Relaxed structures from a DFT study of HfF4 adsorbed on hydroxylated monoclinic HfO2(-111), with 2.3 terminal OH and 2.3 bridging OH per nm²

They can include metastable forms and reference structures, such as a clean host or a free molecule. Learned potentials proposed many of the starting structures, and made any amorphous part.

A slab (F4H12Hf37O78), relaxed in r2SCAN+rVV10 with the first 45 atoms held:
131
Lattice="11.8704 0 0 -4.9449 11.0328 0 0 0 32" pbc="T T F"
H 5.751 0.775 5.004
H 0.148 4.439 5
H 6.411 8.122 5.001
O 6.536 0.742 5.556
O 0.933 4.409 5.553
O 7.196 8.091 5.554
H 7.313 2.317 5.789
H 1.708 5.995 5.787
H -3.897 9.674 5.787
O 7.827 3.063 6.194
O 2.221 6.74 6.193
O -3.384 10.418 6.194
O 10.59 0.437 6.717
O 4.985 4.115 6.717
O -0.62 7.793 6.717
O 4.18 0.523 6.891
O -1.425 4.201 6.891
O 4.84 7.878 6.891
O 1.743 1.992 7.309
Hf 9.5 2.307 7.263
O 8.008 5.67 7.308
Hf 3.895 5.984 7.263
O 2.403 9.348 7.307
Hf -1.71 9.662 7.263
Hf 6.26 0.164 7.485
O 8.253 0.694 7.528
Hf 3.756 2.563 7.468
Hf 0.655 3.841 7.484
O 2.648 4.372 7.528
Hf -1.849 6.241 7.467
Hf 6.92 7.519 7.484
O -2.957 8.05 7.527
Hf 4.416 9.918 7.467
Hf 0.508 0.409 7.787
Hf 6.774 4.087 7.787
Hf 1.168 7.764 7.787
O 5.817 2.115 8.188
O 0.213 5.793 8.187
O 6.478 9.47 8.187
O -0.555 2.245 8.378
O 5.71 5.923 8.378
O 0.104 9.6 8.378
O 8.502 3.201 8.729
O 2.897 6.879 8.728
O -2.708 10.556 8.728
O 3.698 2.765 9.429
O -1.911 6.456 9.438
O 4.368 10.126 9.435
O 6.609 0.139 9.789
O 1.006 3.825 9.783
O 7.289 7.512 9.8
O 0.21 0.289 9.947
O 6.474 3.984 9.936
O 0.86 7.663 9.943
Hf 5.493 1.976 10.29
Hf -0.124 5.662 10.306
Hf 6.158 9.329 10.293
Hf -0.265 2.276 10.539
Hf 6.001 5.966 10.537
O 4.219 0.415 10.62
O -1.385 4.082 10.599
O 4.883 7.772 10.587
Hf 0.386 9.636 10.586
O 9.632 1.665 10.681
Hf 8.513 3.48 10.748
O 4.029 5.371 10.68
Hf 2.9 7.181 10.746
O -1.593 9.034 10.696
Hf -2.692 10.848 10.755
Hf 8.356 0.112 10.983
Hf 2.756 3.814 10.964
Hf -2.828 7.458 11.02
O 1.781 1.791 11.351
O 8.04 5.465 11.362
O 2.427 9.155 11.355
O 7.23 1.941 11.486
O 1.63 5.643 11.485
O -3.975 9.302 11.555
O 4.562 3.027 11.824
O -1.073 6.646 11.868
O 5.204 10.305 11.864
O -0.274 2.549 12.559
O 6.024 6.303 12.568
O 0.361 9.897 12.615
O 8.793 3.478 12.895
O 3.218 7.196 12.909
O 2.432 3.705 13.041
O -2.373 10.88 12.962
O 3.091 11.028 13.08
O -3.161 7.337 13.157
Hf 1.472 1.708 13.491
Hf 7.752 5.339 13.481
Hf 2.107 9.039 13.496
O 5.601 1.433 13.746
Hf 7.599 1.921 13.819
Hf 4.497 3.266 13.777
O 0.002 5.037 13.75
Hf 1.988 5.609 13.807
Hf -3.605 9.316 13.781
Hf 5.15 10.573 13.815
O 0.238 0.114 13.924
Hf -1.098 6.8 13.898
O 6.314 8.761 13.94
Hf -1.263 3.433 14.041
O 6.518 3.79 14.007
Hf 4.995 7.16 14.028
O 0.912 7.43 13.97
Hf -0.593 10.945 14.132
O 9.678 1.548 14.415
O 4.077 5.277 14.423
O 3.262 1.783 14.498
O 9.501 5.221 14.534
O -1.511 8.888 14.472
O 3.924 9.017 14.547
O 0.426 2.696 15.088
O 6.645 6.312 15.123
O 1.127 10.053 15.065
H 0.94 3.447 15.496
H 1.605 10.711 15.614
O 1.715 4.966 15.709
O 7.319 1.423 15.754
H 6.449 5.636 15.78
O -3.531 9.213 15.866
F -1.061 6.948 16.089
F -1.239 10.819 16.157
H 8.082 1.413 16.338
H 2.463 4.953 16.311
H 7.592 9.147 16.465
Hf -1.516 8.829 16.646
F 0.091 9.025 17.655
F -2.615 8.431 18.161

A slab (F4H12Hf37O78), relaxed in r2SCAN+rVV10 with the first 45 atoms held:
131
Lattice="11.8704 0 0 -4.9449 11.0328 0 0 0 32" pbc="T T F"
H 5.751 0.775 5.004
H 0.148 4.439 5
H 6.411 8.122 5.001
O 6.536 0.742 5.556
O 0.933 4.409 5.553
O 7.196 8.091 5.554
H 7.313 2.317 5.789
H 1.708 5.995 5.787
H -3.897 9.674 5.787
O 7.827 3.063 6.194
O 2.221 6.74 6.193
O -3.384 10.418 6.194
O 10.59 0.437 6.717
O 4.985 4.115 6.717
O -0.62 7.793 6.717
O 4.18 0.523 6.891
O -1.425 4.201 6.891
O 4.84 7.878 6.891
O 1.743 1.992 7.309
Hf 9.5 2.307 7.263
O 8.008 5.67 7.308
Hf 3.895 5.984 7.263
O 2.403 9.348 7.307
Hf -1.71 9.662 7.263
Hf 6.26 0.164 7.485
O 8.253 0.694 7.528
Hf 3.756 2.563 7.468
Hf 0.655 3.841 7.484
O 2.648 4.372 7.528
Hf -1.849 6.241 7.467
Hf 6.92 7.519 7.484
O -2.957 8.05 7.527
Hf 4.416 9.918 7.467
Hf 0.508 0.409 7.787
Hf 6.774 4.087 7.787
Hf 1.168 7.764 7.787
O 5.817 2.115 8.188
O 0.213 5.793 8.187
O 6.478 9.47 8.187
O -0.555 2.245 8.378
O 5.71 5.923 8.378
O 0.104 9.6 8.378
O 8.502 3.201 8.729
O 2.897 6.879 8.728
O -2.708 10.556 8.728
O 3.697 2.764 9.428
O -1.911 6.453 9.438
O 4.367 10.123 9.436
O 6.609 0.139 9.788
O 1.006 3.825 9.784
O 7.288 7.513 9.803
O 0.21 0.289 9.946
O 6.474 3.984 9.937
O 0.86 7.663 9.942
Hf 5.492 1.977 10.29
Hf -0.123 5.66 10.306
Hf 6.157 9.33 10.294
Hf -0.266 2.276 10.54
Hf 6 5.964 10.541
O 4.219 0.415 10.618
O -1.383 4.082 10.603
O 4.885 7.772 10.594
Hf 0.386 9.635 10.583
O 9.632 1.664 10.675
Hf 8.513 3.48 10.749
O 4.028 5.371 10.677
Hf 2.901 7.182 10.747
O -1.595 9.034 10.695
Hf -2.691 10.85 10.752
Hf 8.357 0.113 10.983
Hf 2.756 3.813 10.964
Hf -2.827 7.455 11.018
O 1.779 1.791 11.351
O 8.039 5.465 11.364
O 2.426 9.156 11.354
O 7.231 1.939 11.484
O 1.631 5.644 11.486
O -3.976 9.305 11.559
O 4.556 3.024 11.823
O -1.07 6.647 11.867
O 5.211 10.316 11.866
O -0.278 2.536 12.564
O 6.01 6.283 12.573
O 0.359 9.895 12.612
O 8.803 3.469 12.893
O 3.214 7.204 12.909
O 2.426 3.703 13.04
O -2.375 10.882 12.956
O 3.092 11.026 13.079
O -3.156 7.34 13.152
Hf 1.474 1.71 13.495
Hf 7.743 5.328 13.486
Hf 2.106 9.039 13.496
O 5.6 1.43 13.736
Hf 7.598 1.919 13.814
Hf 4.497 3.271 13.777
O -0.001 5.038 13.751
Hf 1.989 5.612 13.804
Hf -3.603 9.317 13.764
Hf 5.15 10.574 13.819
Hf -1.099 6.8 13.895
O 6.308 8.77 13.93
O 0.251 0.107 13.967
Hf -1.264 3.432 14.043
O 6.513 3.783 13.965
Hf 4.998 7.156 14.038
O 0.908 7.432 13.979
Hf -0.591 10.948 14.123
O 9.678 1.547 14.421
O 4.076 5.279 14.401
O 3.264 1.781 14.498
O 9.496 5.223 14.53
O -1.512 8.897 14.473
O 3.925 9.017 14.549
O 0.43 2.701 15.089
O 6.676 6.322 15.113
O 1.121 10.06 15.063
H 0.944 3.454 15.494
H 7.227 6.928 15.624
H 1.605 10.729 15.598
O 7.309 1.406 15.743
O 1.726 4.967 15.705
O -3.556 9.027 15.858
F -1.116 6.941 16.096
F -1.26 10.821 16.16
H 8.058 1.415 16.343
H 2.476 4.952 16.303
H 7.607 9.194 16.486
Hf -1.483 8.841 16.648
F 0.167 8.953 17.592
F -2.561 8.643 18.216

A slab (F4H12Hf37O78), relaxed in r2SCAN+rVV10 with the first 45 atoms held:
131
Lattice="11.8704 0 0 -4.9449 11.0328 0 0 0 32" pbc="T T F"
H 5.751 0.775 5.004
H 0.148 4.439 5
H 6.411 8.122 5.001
O 6.536 0.742 5.556
O 0.933 4.409 5.553
O 7.196 8.091 5.554
H 7.313 2.317 5.789
H 1.708 5.995 5.787
H -3.897 9.674 5.787
O 7.827 3.063 6.194
O 2.221 6.74 6.193
O -3.384 10.418 6.194
O 10.59 0.437 6.717
O 4.985 4.115 6.717
O -0.62 7.793 6.717
O 4.18 0.523 6.891
O -1.425 4.201 6.891
O 4.84 7.878 6.891
O 1.743 1.992 7.309
Hf 9.5 2.307 7.263
O 8.008 5.67 7.308
Hf 3.895 5.984 7.263
O 2.403 9.348 7.307
Hf -1.71 9.662 7.263
Hf 6.26 0.164 7.485
O 8.253 0.694 7.528
Hf 3.756 2.563 7.468
Hf 0.655 3.841 7.484
O 2.648 4.372 7.528
Hf -1.849 6.241 7.467
Hf 6.92 7.519 7.484
O -2.957 8.05 7.527
Hf 4.416 9.918 7.467
Hf 0.508 0.409 7.787
Hf 6.774 4.087 7.787
Hf 1.168 7.764 7.787
O 5.817 2.115 8.188
O 0.213 5.793 8.187
O 6.478 9.47 8.187
O -0.555 2.245 8.378
O 5.71 5.923 8.378
O 0.104 9.6 8.378
O 8.502 3.201 8.729
O 2.897 6.879 8.728
O -2.708 10.556 8.728
O 3.698 2.773 9.43
O -1.911 6.454 9.435
O 4.37 10.131 9.435
O 6.609 0.143 9.789
O 1.009 3.821 9.785
O 7.289 7.512 9.797
O 0.212 0.291 9.947
O 6.473 3.985 9.937
O 0.86 7.664 9.942
Hf 5.491 1.978 10.29
Hf -0.119 5.658 10.301
Hf 6.157 9.33 10.294
Hf -0.264 2.276 10.541
Hf 6 5.967 10.539
O 4.218 0.415 10.611
O -1.383 4.08 10.598
O 4.882 7.773 10.578
Hf 0.388 9.639 10.585
O 9.635 1.666 10.684
Hf 8.513 3.482 10.747
O 4.031 5.372 10.691
Hf 2.9 7.182 10.746
O -1.591 9.031 10.699
Hf -2.69 10.845 10.753
Hf 8.357 0.116 10.983
Hf 2.755 3.816 10.976
Hf -2.831 7.456 11.013
O 2.429 9.159 11.349
O 1.785 1.788 11.354
O 8.039 5.464 11.361
O 7.231 1.945 11.487
O 1.631 5.643 11.48
O -3.976 9.303 11.553
O 4.554 3.019 11.829
O -1.078 6.631 11.857
O 5.206 10.305 11.866
O -0.267 2.55 12.565
O 6.04 6.329 12.565
O 0.367 9.915 12.611
O 8.805 3.483 12.895
O 3.226 7.212 12.909
O -2.367 10.875 12.962
O 8.043 0.001 13.08
O 2.416 3.701 13.063
O -3.158 7.34 13.148
Hf 1.486 1.7 13.484
Hf 7.752 5.343 13.481
Hf 2.115 9.046 13.489
O 5.61 1.427 13.758
Hf 7.605 1.923 13.824
Hf 4.499 3.263 13.783
O 0.009 5.037 13.778
Hf 2.007 5.63 13.821
Hf -3.604 9.313 13.781
Hf 5.155 10.576 13.817
O 0.244 0.115 13.925
Hf -1.093 6.803 13.872
O 0.902 7.445 13.901
O 6.318 8.764 13.948
Hf -1.263 3.442 14.035
O 6.527 3.787 13.996
Hf 4.997 7.16 14.034
Hf -0.586 10.944 14.136
O 9.688 1.555 14.42
O 4.1 5.255 14.353
O 3.265 1.772 14.503
O 9.502 5.232 14.537
O -1.507 8.872 14.472
O 3.929 9.025 14.546
O 0.436 2.69 15.106
O 6.645 6.308 15.126
O 1.125 10.038 15.072
H 0.969 3.369 15.561
H 1.604 10.691 15.624
O 7.329 1.42 15.756
O 1.843 5.352 15.785
H 6.446 5.638 15.789
O -3.52 9.203 15.87
F -0.94 6.936 16.077
F -1.243 10.801 16.159
H 8.09 1.409 16.342
H 1.094 5.691 16.285
H 7.602 9.108 16.464
Hf -1.502 8.805 16.634
F 0.074 9.035 17.682
F -2.599 8.288 18.113

A slab (F4H12Hf37O78), relaxed in r2SCAN+rVV10 with the first 45 atoms held:
131
Lattice="11.8704 0 0 -4.9449 11.0328 0 0 0 32" pbc="T T F"
H 5.751 0.775 5.004
H 0.148 4.439 5
H 6.411 8.122 5.001
O 6.536 0.742 5.556
O 0.933 4.409 5.553
O 7.196 8.091 5.554
H 7.313 2.317 5.789
H 1.708 5.995 5.787
H -3.897 9.674 5.787
O 7.827 3.063 6.194
O 2.221 6.74 6.193
O -3.384 10.418 6.194
O 10.59 0.437 6.717
O 4.985 4.115 6.717
O -0.62 7.793 6.717
O 4.18 0.523 6.891
O -1.425 4.201 6.891
O 4.84 7.878 6.891
O 1.743 1.992 7.309
Hf 9.5 2.307 7.263
O 8.008 5.67 7.308
Hf 3.895 5.984 7.263
O 2.403 9.348 7.307
Hf -1.71 9.662 7.263
Hf 6.26 0.164 7.485
O 8.253 0.694 7.528
Hf 3.756 2.563 7.468
Hf 0.655 3.841 7.484
O 2.648 4.372 7.528
Hf -1.849 6.241 7.467
Hf 6.92 7.519 7.484
O -2.957 8.05 7.527
Hf 4.416 9.918 7.467
Hf 0.508 0.409 7.787
Hf 6.774 4.087 7.787
Hf 1.168 7.764 7.787
O 5.817 2.115 8.188
O 0.213 5.793 8.187
O 6.478 9.47 8.187
O -0.555 2.245 8.378
O 5.71 5.923 8.378
O 0.104 9.6 8.378
O 8.502 3.201 8.729
O 2.897 6.879 8.728
O -2.708 10.556 8.728
O 3.701 2.768 9.429
O -1.907 6.455 9.436
O 4.366 10.129 9.431
O 6.607 0.141 9.793
O 1.01 3.828 9.781
O 7.29 7.515 9.802
O 0.208 0.293 9.946
O 6.472 3.984 9.937
O 0.859 7.662 9.945
Hf 5.495 1.979 10.291
Hf -0.117 5.659 10.301
Hf 6.152 9.33 10.285
Hf -0.265 2.281 10.54
Hf 6.002 5.966 10.545
O 4.222 0.414 10.609
O -1.388 4.084 10.579
O 4.884 7.767 10.571
Hf 0.381 9.635 10.597
O 9.636 1.664 10.696
O 4.035 5.368 10.689
O -1.599 9.036 10.703
Hf -2.686 10.861 10.749
Hf 8.514 3.486 10.751
Hf 2.904 7.181 10.75
Hf 8.353 0.113 10.977
Hf 2.76 3.811 10.965
Hf -2.827 7.45 11.012
O 1.783 1.799 11.342
O 8.032 5.464 11.361
O 2.42 9.158 11.351
O 7.232 1.946 11.491
O 1.636 5.639 11.489
O -3.98 9.316 11.547
O 4.554 3.007 11.832
O -1.069 6.636 11.863
O 5.18 10.273 11.856
O -0.256 2.605 12.551
O 6.026 6.322 12.583
O 0.343 9.885 12.635
O 8.816 3.493 12.901
O 3.242 7.203 12.906
O 2.44 3.699 13.047
O -2.349 10.901 12.955
O 8.035 0 13.074
O -3.171 7.348 13.127
Hf 1.486 1.724 13.483
Hf 7.753 5.348 13.496
Hf 2.119 9.037 13.489
Hf -3.623 9.356 13.697
O 0.205 0.154 13.774
O 5.6 1.416 13.773
Hf 7.6 1.929 13.808
Hf 4.5 3.256 13.789
O 0.014 5.045 13.769
Hf 2.007 5.614 13.801
Hf 5.136 10.587 13.8
O 6.515 3.78 13.941
Hf -1.081 6.803 13.883
O 0.922 7.434 13.931
Hf -1.254 3.447 14.043
O 6.32 8.803 14.007
Hf 5.017 7.159 14.066
Hf -0.586 10.93 14.183
O 9.681 1.556 14.409
O 4.087 5.277 14.404
O 3.265 1.765 14.533
O -2.357 5.26 14.55
O -1.625 8.861 14.472
O 3.928 9.012 14.55
O 0.431 2.688 15.09
O 6.694 6.314 15.109
O 1.172 10.043 15.073
H 0.95 3.433 15.499
H 1.657 10.738 15.572
O 7.331 1.406 15.742
O 1.746 4.966 15.704
H 7.223 6.682 15.837
O -3.598 9.702 15.825
F -0.83 7.074 16.074
F -1.135 10.66 16.197
H 8.095 1.418 16.323
H 2.513 4.934 16.282
H 7.433 9.656 16.287
Hf -1.902 8.709 16.579
F -3.333 7.436 16.987
F -1.249 9.024 18.338
